Relaxed structures: P-3m1 CaCd2P2(10-11) on P21/c Ba2TiO4(001)

3 cells of CaCd2P2(10-11) on 2 of Ba2TiO4(001), with [01-1-1] along [110]; the film is strained by −3.5% and −5.0% in the plane and +3.3% along its normal. The learned potential PET-MAD placed the film on the substrate, for up to three pairs of terminations. DFT then relaxed up to 6 Å on each side of the interface, with the rest of the substrate held and the rest of the film rigid, and the same atoms of each slab alone.

The interface (32 Ba, 21 Ca, 42 Cd, 64 O, 42 P and 16 Ti atoms), relaxed in r2SCAN+rVV10:
217
Lattice="6.0955 7.6536 0 -6.0955 7.6536 0 0 0 57.6" pbc="T T F"
Ba 0.071 3.525 7.085
Ba 0.071 11.179 7.085
O -1.581 9.354 7.493
O 4.514 9.354 7.493
O -4.588 8.99 7.605
O 1.508 8.99 7.605
O 2.599 3.996 8.104
O 2.599 11.65 8.104
O -0.647 5.918 8.17
Ti -3.138 9.851 8.225
Ti 2.957 9.851 8.225
O -0.647 13.572 8.17
Ba -3.242 6.546 8.296
Ba 2.853 6.546 8.296
Ba -0.216 1.068 9.761
O 0.004 3.618 9.767
Ba -0.216 8.722 9.761
O 0.004 11.272 9.767
Ti -0.319 5.392 9.853
O -2.964 9.153 9.922
O 3.131 9.153 9.922
Ti -0.319 13.046 9.853
O -4.911 6.275 10.421
O 1.185 6.275 10.421
O -1.757 5.856 10.883
O 4.338 5.856 10.883
Ba 2.499 3.822 11.148
Ba 2.499 11.475 11.148
Ba -3.363 7.657 12.221
Ba 2.732 7.657 12.221
O 0.939 2.032 12.343
O 0.939 9.686 12.343
O -2.005 10.139 12.847
O 4.091 10.139 12.847
Ti -0.472 1.687 13.434
Ti -0.472 9.341 13.434
Ba -0.639 5.032 13.508
O -4.052 5.209 13.529
O 2.043 5.209 13.529
Ba -0.639 12.686 13.508
O -0.75 7.57 13.59
O 5.345 7.57 13.59
O -3.468 7.737 15.011
O 2.628 7.737 15.011
O -0.166 2.444 15.072
O -0.166 10.098 15.072
Ba -3.579 10.275 15.093
Ba 2.517 10.275 15.093
Ti -3.746 5.966 15.167
Ti 2.35 5.966 15.167
O -2.213 5.168 15.754
O 3.882 5.168 15.754
O 0.938 5.622 16.259
O 0.938 13.275 16.259
Ba -0.855 7.65 16.38
Ba 5.24 7.65 16.38
Ba -0.628 3.823 17.46
Ba -0.628 11.477 17.46
O -2.421 9.448 17.582
O 3.674 9.448 17.582
O 0.73 1.341 18.087
O 0.73 8.995 18.087
Ba -4 6.448 18.747
Ba 2.096 6.448 18.747
Ti -3.833 9.793 18.673
Ti 2.262 9.793 18.673
O 1.984 3.91 18.829
O -1.317 6.271 18.768
O 4.778 6.271 18.768
O 1.984 11.564 18.829
Ba -0.844 1.205 20.332
O -0.733 3.743 20.25
Ba -0.844 8.859 20.332
O -3.527 9.036 20.311
O 2.569 9.036 20.311
O -0.733 11.397 20.25
Ti -1.011 5.514 20.406
Ti -1.011 13.168 20.406
O 0.521 6.312 20.993
O 0.521 13.966 20.993
O -2.423 5.859 21.498
O 3.673 5.859 21.498
Ba 1.88 3.83 21.619
Ba 1.88 11.484 21.619
Ba -3.953 7.64 22.73
Ba 2.065 7.652 22.722
O 0.315 1.989 22.77
O 0.305 9.781 23.042
O 3.443 10.134 23.288
O -2.65 10.118 23.354
Ti -1.132 1.626 23.815
Ba -1.205 12.648 23.88
O 1.357 5.294 24.006
O 4.65 7.512 23.967
Ti -1.158 9.34 24.03
O 1.748 12.902 24.052
Ba -1.345 4.946 24.216
O -1.41 7.56 24.155
O -0.82 2.285 25.452
Ba 1.764 2.673 25.538
O -4.196 7.752 25.61
O 2.015 7.76 25.559
Ba 1.822 10.305 25.576
Ti -4.454 5.975 25.726
Ti 1.722 5.975 25.66
O -0.963 10.046 25.711
O 3.257 5.086 26.081
O -0.018 13.088 26.218
O -3.076 5.187 26.626
O 0.254 5.475 26.623
Ba 4.655 7.598 26.714
Ba -1.536 7.555 26.861
Ca -1.311 11.74 27.48
Ca 0.553 4.695 28.746
P -3.38 10.302 28.844
P -1.361 2.617 28.939
Ca -3.296 4.648 28.884
P 0.706 10.313 28.931
Cd 0.688 1.236 29.156
Cd 2.698 8.864 29.247
P 2.738 6.38 29.411
P 0.691 14.081 29.429
Cd -1.33 9.121 29.772
P -1.361 6.534 29.92
Cd 4.757 6.554 30.857
Cd 0.863 7.208 30.867
Cd -3.559 7.338 30.871
Cd -3.41 10.739 31.444
Cd -1.341 2.718 31.564
Cd 0.729 10.62 31.552
P -1.341 11.791 32.539
P 0.661 4.097 32.553
P 2.754 11.746 32.561
Ca -1.353 6.061 32.955
Ca 2.696 6.069 33.142
P 4.755 8.084 33.074
Ca 0.731 13.717 33.122
P -3.374 8.121 33.245
P 0.695 8.126 33.209
Cd 0.692 1.758 33.979
Cd -1.34 9.411 33.979
Cd 2.724 9.411 33.979
Cd -3.371 4.463 35.151
Cd 0.693 4.463 35.151
Cd -1.339 12.116 35.151
P -1.338 5.777 35.93
P 2.725 5.777 35.93
P 0.693 13.431 35.93
Ca -3.371 7.772 36.256
Ca 0.693 7.772 36.256
Ca 4.756 7.772 36.256
P 0.692 2.113 36.585
P -1.34 9.767 36.585
P 2.724 9.767 36.585
Cd -1.34 3.428 37.362
Cd 2.724 3.428 37.362
Cd 0.692 11.081 37.362
Cd -1.339 6.133 38.534
Cd 2.725 6.133 38.534
Cd 0.693 13.787 38.534
P -3.37 7.448 39.313
P 0.693 7.448 39.313
P 4.757 7.448 39.313
Ca 0.693 1.789 39.639
Ca -1.339 9.442 39.639
Ca 2.725 9.442 39.639
P -1.34 3.784 39.969
P 2.724 3.784 39.969
P 0.692 11.437 39.969
Cd -3.372 5.098 40.746
Cd 0.692 5.098 40.746
Cd -1.34 12.752 40.746
Cd -3.371 7.804 41.918
Cd 0.693 7.804 41.918
Cd 4.757 7.804 41.918
P 0.693 1.465 42.697
P -1.338 9.118 42.697
P 2.725 9.118 42.697
Ca -1.339 3.459 43.023
Ca 2.725 3.459 43.023
Ca 0.693 11.113 43.023
P -3.372 5.454 43.353
P 0.692 5.454 43.353
P -1.34 13.108 43.353
Cd -1.34 6.769 44.13
Cd 2.724 6.769 44.13
Cd 0.692 14.422 44.13
Cd 0.693 1.82 45.302
Cd -1.339 9.474 45.302
Cd 2.725 9.474 45.302
P -1.339 3.163 46.021
P -3.371 10.817 46.021
P 0.693 10.817 46.021
Ca -3.371 5.161 46.376
Ca 0.693 5.161 46.376
Ca -1.339 12.815 46.376
P -5.403 7.159 46.727
P -1.339 7.159 46.727
P 2.725 7.159 46.727
Cd -3.371 8.505 47.551
Cd 0.693 8.505 47.551
Cd 4.756 8.505 47.551
Cd -1.339 3.645 48.552
Cd 2.725 3.645 48.552
Cd 0.693 11.299 48.552
P -3.372 4.863 49.504
P 0.692 4.863 49.504
P -1.34 12.517 49.504
Ca -5.403 6.814 49.691
Ca -1.34 6.814 49.691
Ca 2.724 6.814 49.691
P -3.37 8.774 50.17
P 0.694 8.774 50.17
P 4.758 8.774 50.17
Cd 0.694 2.539 50.519
Cd -1.338 10.192 50.519
Cd 2.726 10.192 50.519

The strained slab of P-3m1 CaCd2P2(10-11) alone (21 Ca, 42 Cd and 42 P atoms), relaxed in r2SCAN+rVV10:
105
Lattice="6.0955 7.6536 0 -6.0955 7.6536 0 0 0 35.84" pbc="T T F"
Cd 0.678 1.039 7.04
Cd -1.353 8.693 7.039
Cd 2.71 8.693 7.04
P -1.353 2.473 7.363
P -3.386 10.127 7.364
P 0.678 10.127 7.363
Ca -3.385 4.412 7.856
Ca 0.678 4.412 7.856
Ca -1.354 12.066 7.856
P -1.354 6.37 8.03
P 2.71 6.37 8.031
P 0.678 14.024 8.03
Cd -3.386 7.572 9
Cd 0.678 7.572 9
Cd 4.742 7.572 9
Cd -1.353 2.706 9.992
Cd -3.385 10.36 9.992
Cd 0.679 10.36 9.991
P 0.679 4.058 10.823
P -1.353 11.712 10.823
P 2.711 11.712 10.823
Ca -1.353 6.05 11.179
Ca 2.71 6.05 11.179
Ca 0.679 13.704 11.179
P -3.385 8.049 11.528
P 0.678 8.049 11.528
P 4.742 8.049 11.528
Cd 0.678 1.744 12.256
Cd -1.354 9.398 12.256
Cd 2.71 9.398 12.256
Cd -3.384 4.45 13.428
Cd 0.679 4.45 13.428
Cd -1.353 12.104 13.428
P -1.352 5.764 14.207
P 2.712 5.764 14.207
P 0.68 13.418 14.207
Ca -3.385 7.759 14.532
Ca 0.679 7.759 14.532
Ca 4.743 7.759 14.532
P 0.678 2.1 14.862
P -1.353 9.754 14.862
P 2.71 9.754 14.862
Cd -1.354 3.415 15.639
Cd 2.71 3.415 15.639
Cd 0.678 11.069 15.639
Cd -1.353 6.12 16.811
Cd 2.711 6.12 16.811
Cd 0.679 13.774 16.811
P -3.384 7.435 17.59
P 0.68 7.435 17.59
P 4.744 7.435 17.59
Ca 0.679 1.776 17.916
Ca -1.353 9.429 17.916
Ca 2.711 9.429 17.916
P -1.353 3.771 18.246
P 2.71 3.771 18.246
P 0.678 11.424 18.246
Cd -3.385 5.085 19.023
Cd 0.678 5.085 19.023
Cd -1.354 12.739 19.023
Cd -3.384 7.791 20.195
Cd 0.679 7.791 20.195
Cd 4.743 7.791 20.195
P 0.68 1.452 20.974
P -1.352 9.105 20.974
P 2.712 9.105 20.974
Ca -1.353 3.446 21.3
Ca 2.711 3.446 21.3
Ca 0.679 11.1 21.3
P -3.385 5.441 21.63
P 0.678 5.441 21.63
P -1.353 13.095 21.63
Cd -1.354 6.756 22.407
Cd 2.71 6.756 22.407
Cd 0.678 14.409 22.407
Cd 0.679 1.807 23.579
Cd -1.353 9.461 23.579
Cd 2.711 9.461 23.579
P -1.353 3.15 24.298
P -3.385 10.804 24.298
P 0.679 10.804 24.298
Ca -3.385 5.148 24.652
Ca 0.679 5.148 24.652
Ca -1.353 12.802 24.652
P -5.416 7.146 25.004
P -1.353 7.146 25.004
P 2.711 7.146 25.004
Cd -3.385 8.492 25.828
Cd 0.679 8.492 25.828
Cd 4.743 8.492 25.828
Cd -1.352 3.632 26.829
Cd 2.711 3.632 26.829
Cd 0.679 11.286 26.829
P -3.385 4.85 27.781
P 0.678 4.85 27.781
P -1.353 12.504 27.781
Ca -5.417 6.801 27.968
Ca -1.353 6.801 27.968
Ca 2.71 6.801 27.968
P -3.383 8.761 28.447
P 0.68 8.761 28.447
P 4.744 8.761 28.447
Cd 0.681 2.526 28.796
Cd -1.351 10.179 28.796
Cd 2.712 10.179 28.796
